Relaxed surfaces of YP5O14 (Pnma)

Miller indices refer to the conventional cell with roughly a = 8.7 Å, b = 12.7 Å, c = 8.9 Å. A slab's termination, or an adsorbate's site, needn't be the most stable one. Unless it was free, the lattice is the bulk crystal's, which may come from another functional.

A (001) slab (112 O, 40 P and 8 Y atoms), relaxed in r2SCAN:
160
Lattice="8.7237 0 0 0 12.7469 0 0 0 36.2763" pbc="T T F"
O 7.75 9.56 7.783
P 7.903 9.56 9.223
O 0.275 8.327 9.634
O 0.275 10.793 9.634
O 5.884 1.569 10.023
O 5.884 4.805 10.023
Y 4.395 3.187 10.071
O 4.121 7.757 10.348
O 6.906 9.56 10.308
O 4.121 11.364 10.348
O 2.899 1.654 10.46
O 2.899 4.719 10.46
O 7.387 6.703 10.488
O 7.387 12.417 10.488
O 1.085 0.06 10.666
O 1.085 6.314 10.666
P 0.009 7.453 10.863
P 0.009 11.668 10.863
P 6.551 0.838 11.143
P 6.551 5.535 11.143
P 2.094 0.948 11.504
P 2.094 5.426 11.504
P 4.263 7.305 11.71
P 4.263 11.816 11.71
O 5.465 0.08 12.031
O 5.465 6.294 12.031
O 7.392 1.631 12.074
O 7.392 4.743 12.074
O 4.723 3.187 12.234
O 0.03 8.031 12.214
O 0.03 11.089 12.214
O 3.011 6.474 12.286
O 3.011 12.646 12.286
O 1.403 1.767 12.523
O 1.403 4.606 12.523
O 4.522 8.317 12.882
O 4.522 10.804 12.882
O 2.324 9.56 13.029
Y 8.509 3.187 13.284
P 3.717 9.56 13.54
P 4.968 3.187 13.697
Y 0.179 9.56 13.988
O 4.119 1.956 14.277
O 6.337 3.187 14.257
O 4.119 4.417 14.277
O 7.223 7.994 14.534
O 7.223 11.127 14.534
O 5.792 0.371 15.042
O 0.104 1.689 15.032
O 0.104 4.685 15.032
O 5.792 6.002 15.042
O 4.034 9.56 14.983
O 1.35 7.889 15.054
O 1.35 11.232 15.054
O 3.37 6.476 15.269
O 3.37 12.645 15.269
P 4.432 1.01 15.496
P 4.432 5.363 15.496
P 6.61 7.263 15.652
P 6.61 11.857 15.652
P 2.227 7.291 16.075
P 2.227 11.829 16.075
P 0.09 1.014 16.336
P 0.09 5.359 16.336
O 7.729 6.464 16.512
O 7.729 12.656 16.512
O 8.352 9.56 16.646
O 5.734 7.896 16.661
O 5.734 11.224 16.661
O 1.436 0.325 16.754
O 4.423 1.687 16.793
O 4.423 4.686 16.793
O 1.436 6.048 16.754
O 2.841 8.06 17.171
O 2.841 11.06 17.171
O 8.514 1.947 17.549
O 8.514 4.427 17.549
O 2.001 3.187 17.588
Y 4.538 9.56 17.6
P 8.08 9.56 18.087
P 0.643 3.187 18.19
Y 4.185 3.187 18.677
O 0.21 8.32 18.727
O 6.723 9.56 18.688
O 0.21 10.8 18.727
O 5.883 1.687 19.105
O 5.883 4.687 19.105
O 7.288 6.699 19.522
O 4.3 8.06 19.483
O 4.3 11.06 19.483
O 7.288 12.422 19.522
O 2.989 1.523 19.615
O 0.372 3.187 19.63
O 2.989 4.85 19.615
O 0.994 0.091 19.765
O 0.994 6.283 19.765
P 8.634 7.388 19.94
P 8.634 11.733 19.94
P 6.496 0.917 20.202
P 6.496 5.456 20.202
P 2.114 0.889 20.624
P 2.114 5.484 20.624
P 4.291 7.384 20.78
P 4.291 11.737 20.78
O 5.354 0.102 21.007
O 5.354 6.271 21.007
O 7.374 1.515 21.223
O 7.374 4.858 21.223
O 2.931 6.745 21.234
O 8.62 8.062 21.244
O 8.62 11.058 21.244
O 2.931 12.376 21.234
O 4.689 3.187 21.293
O 1.501 1.62 21.743
O 1.501 4.753 21.743
O 4.605 8.33 21.999
O 2.386 9.56 22.02
O 4.605 10.791 21.999
Y 8.545 3.187 22.288
P 3.755 9.56 22.579
P 5.006 3.187 22.736
Y 0.214 9.56 22.993
O 6.4 3.187 23.248
O 4.202 1.943 23.394
O 4.202 4.43 23.394
O 7.321 8.14 23.754
O 7.321 10.98 23.754
O 5.712 0.101 23.99
O 5.712 6.272 23.99
O 4 9.56 24.042
O 8.694 1.658 24.063
O 8.694 4.716 24.063
O 3.259 6.453 24.245
O 1.331 8.004 24.203
O 1.331 11.116 24.203
O 3.259 12.667 24.245
P 4.46 0.931 24.566
P 4.46 5.442 24.566
P 6.63 7.321 24.772
P 6.63 11.799 24.772
P 2.172 7.212 25.134
P 2.172 11.909 25.134
P 8.714 1.079 25.414
P 8.714 5.294 25.414
O 7.639 6.433 25.61
O 7.639 12.687 25.61
O 1.337 0.33 25.788
O 1.337 6.044 25.788
O 5.825 8.028 25.816
O 5.825 11.093 25.816
O 4.602 1.383 25.929
O 4.602 4.99 25.929
O 1.818 3.187 25.968
Y 4.328 9.56 26.205
O 2.84 7.942 26.254
O 2.84 11.178 26.254
O 8.449 1.954 26.642
O 8.449 4.42 26.642
P 0.821 3.187 27.054
O 0.974 3.187 28.494
